Relaxed structures from a DFT study of the etch step NF3(g) → F (on 1 Al) + 2 F (each on 2 Al) + N (on 2 Al and 2 Ni) (NF3 breaking its N-F bond) on bare NiAl(110)

They can include metastable forms and reference structures, such as a clean host or a free molecule. Learned potentials proposed many of the starting structures, and made any amorphous part.

A slab (Al32F3NNi32), relaxed in r2SCAN+rVV10 with the first 32 atoms held:
68
Lattice="11.4299 0 0 -5.7149 8.0822 0 0 0 22.5" pbc="T T F"
Al 1.429 0 6
Al 4.286 0 6
Al 7.144 0 6
Al 10.001 0 6
Ni 0 2.021 6
Ni 2.857 2.021 6
Ni 5.715 2.021 6
Ni 8.572 2.021 6
Al -1.429 4.041 6
Al 1.429 4.041 6
Al 4.286 4.041 6
Al 7.144 4.041 6
Ni -2.857 6.062 6
Ni 0 6.062 6
Ni 2.857 6.062 6
Ni 5.715 6.062 6
Ni 0 0 8.021
Ni 2.857 0 8.021
Ni 5.715 0 8.021
Ni 8.572 0 8.021
Al -1.429 2.021 8.021
Al 1.429 2.021 8.021
Al 4.286 2.021 8.021
Al 7.144 2.021 8.021
Ni -2.857 4.041 8.021
Ni 0 4.041 8.021
Ni 2.858 4.041 8.021
Ni 5.715 4.041 8.021
Al -4.286 6.062 8.021
Al -1.429 6.062 8.021
Al 1.429 6.062 8.021
Al 4.286 6.062 8.021
Al 1.43 0 10.038
Al 4.287 0 10.04
Al 7.142 0 10.037
Al 10.001 0.001 10.037
Ni 0 2.021 10.011
Ni 2.858 2.02 10.011
Ni 5.715 2.021 10.011
Ni 8.572 2.021 10.01
Al -1.429 4.041 10.04
Al 1.428 4.041 10.038
Al 4.286 4.04 10.037
Al 7.144 4.041 10.037
Ni -2.858 6.062 10.011
Ni 0 6.062 10.011
Ni 2.857 6.062 10.011
Ni 5.715 6.062 10.01
Ni 0 -0.001 11.939
Ni 2.858 0.001 11.942
Ni 5.716 0 11.944
Ni 8.571 0 11.938
Ni 0.001 4.041 11.943
Ni 2.858 4.041 11.939
Ni 5.715 4.042 11.94
Ni 8.571 4.041 11.942
Al -1.429 2.02 12.135
Al 1.429 2.021 12.135
Al 4.286 2.022 12.137
Al 7.144 2.021 12.134
Al -4.286 6.062 12.133
Al -1.429 6.061 12.133
Al 1.429 6.061 12.133
Al 4.285 6.062 12.134
N 4.197 6.097 15.138
F 2.941 5.941 15.687
F 4.918 5.116 15.783
F 4.643 7.24 15.761

A slab (Al32F3NNi32), relaxed in r2SCAN+rVV10 with the first 32 atoms held:
68
Lattice="11.4299 0 0 -5.7149 8.0822 0 0 0 22.5" pbc="T T F"
Al 1.429 0 6
Al 4.286 0 6
Al 7.144 0 6
Al 10.001 0 6
Ni 0 2.021 6
Ni 2.857 2.021 6
Ni 5.715 2.021 6
Ni 8.572 2.021 6
Al -1.429 4.041 6
Al 1.429 4.041 6
Al 4.286 4.041 6
Al 7.144 4.041 6
Ni -2.857 6.062 6
Ni 0 6.062 6
Ni 2.857 6.062 6
Ni 5.715 6.062 6
Ni 0 0 8.021
Ni 2.857 0 8.021
Ni 5.715 0 8.021
Ni 8.572 0 8.021
Al -1.429 2.021 8.021
Al 1.429 2.021 8.021
Al 4.286 2.021 8.021
Al 7.144 2.021 8.021
Ni -2.857 4.041 8.021
Ni 0 4.041 8.021
Ni 2.858 4.041 8.021
Ni 5.715 4.041 8.021
Al -4.286 6.062 8.021
Al -1.429 6.062 8.021
Al 1.429 6.062 8.021
Al 4.286 6.062 8.021
Al 1.429 -0.001 10.038
Al 4.287 -0.001 10.038
Al 7.144 0 10.038
Al 10 0 10.037
Ni -0.001 2.02 10.009
Ni 2.858 2.02 10.01
Ni 5.716 2.021 10.009
Ni 8.572 2.021 10.011
Al -1.428 4.041 10.039
Al 1.431 4.041 10.041
Al 4.285 4.041 10.041
Al 7.143 4.041 10.04
Ni -2.858 6.061 10.011
Ni 0 6.061 10.01
Ni 2.858 6.062 10.01
Ni 5.715 6.061 10.01
Ni -0.001 0 11.939
Ni 2.858 0 11.942
Ni 8.573 0 11.942
Ni -2.858 4.041 11.942
Ni 0.002 4.04 11.943
Ni 5.712 4.041 11.944
Ni 0.001 8.081 11.941
Ni 2.858 4.04 11.951
Al -1.429 2.021 12.134
Al 1.426 2.016 12.127
Al 4.289 2.016 12.128
Al 7.142 2.021 12.134
Al -4.287 6.061 12.134
Al -1.428 6.061 12.134
Al 1.427 6.064 12.13
Al 4.288 6.064 12.131
N 2.878 3.938 15.312
F 3.591 4.998 15.839
F 3.463 2.861 15.951
F 1.675 4.046 15.982

A slab (Al32F3NNi32), relaxed in r2SCAN+rVV10 with the first 32 atoms held:
68
Lattice="11.4299 0 0 -5.7149 8.0822 0 0 0 22.5" pbc="T T F"
Al 1.429 0 6
Al 4.286 0 6
Al 7.144 0 6
Al 10.001 0 6
Ni 0 2.021 6
Ni 2.857 2.021 6
Ni 5.715 2.021 6
Ni 8.572 2.021 6
Al -1.429 4.041 6
Al 1.429 4.041 6
Al 4.286 4.041 6
Al 7.144 4.041 6
Ni -2.857 6.062 6
Ni 0 6.062 6
Ni 2.857 6.062 6
Ni 5.715 6.062 6
Ni 0 0 8.021
Ni 2.857 0 8.021
Ni 5.715 0 8.021
Ni 8.572 0 8.021
Al -1.429 2.021 8.021
Al 1.429 2.021 8.021
Al 4.286 2.021 8.021
Al 7.144 2.021 8.021
Ni -2.857 4.041 8.021
Ni 0 4.041 8.021
Ni 2.858 4.041 8.021
Ni 5.715 4.041 8.021
Al -4.286 6.062 8.021
Al -1.429 6.062 8.021
Al 1.429 6.062 8.021
Al 4.286 6.062 8.021
Al 1.429 0 10.039
Al 4.287 0 10.039
Al 7.144 0 10.039
Al 10 0 10.039
Ni 0 2.02 10.01
Ni 2.858 2.02 10.011
Ni 5.716 2.02 10.011
Ni 8.571 2.021 10.01
Al -1.429 4.041 10.038
Al 1.428 4.04 10.039
Al 4.286 4.04 10.038
Al 7.144 4.041 10.038
Ni -2.857 6.062 10.012
Ni 0 6.061 10.01
Ni 2.857 6.061 10.01
Ni 5.716 6.061 10.009
Ni 2.858 -0.001 11.942
Ni -2.857 4.04 11.943
Ni -0.001 4.04 11.941
Ni 2.857 4.04 11.942
Ni 5.716 4.04 11.941
Ni 0.003 8.081 11.943
Ni 2.857 8.08 11.946
Ni 5.712 8.081 11.941
Al -1.428 2.02 12.132
Al 1.428 2.019 12.134
Al 4.287 2.02 12.135
Al 7.143 2.021 12.133
Al -4.287 6.061 12.135
Al -1.428 6.061 12.135
Al 1.426 6.058 12.13
Al 4.289 6.058 12.126
N 3.077 7.794 15.411
F 4.009 6.771 15.497
F 1.985 7.225 16.036
F 9.247 0.585 16.378
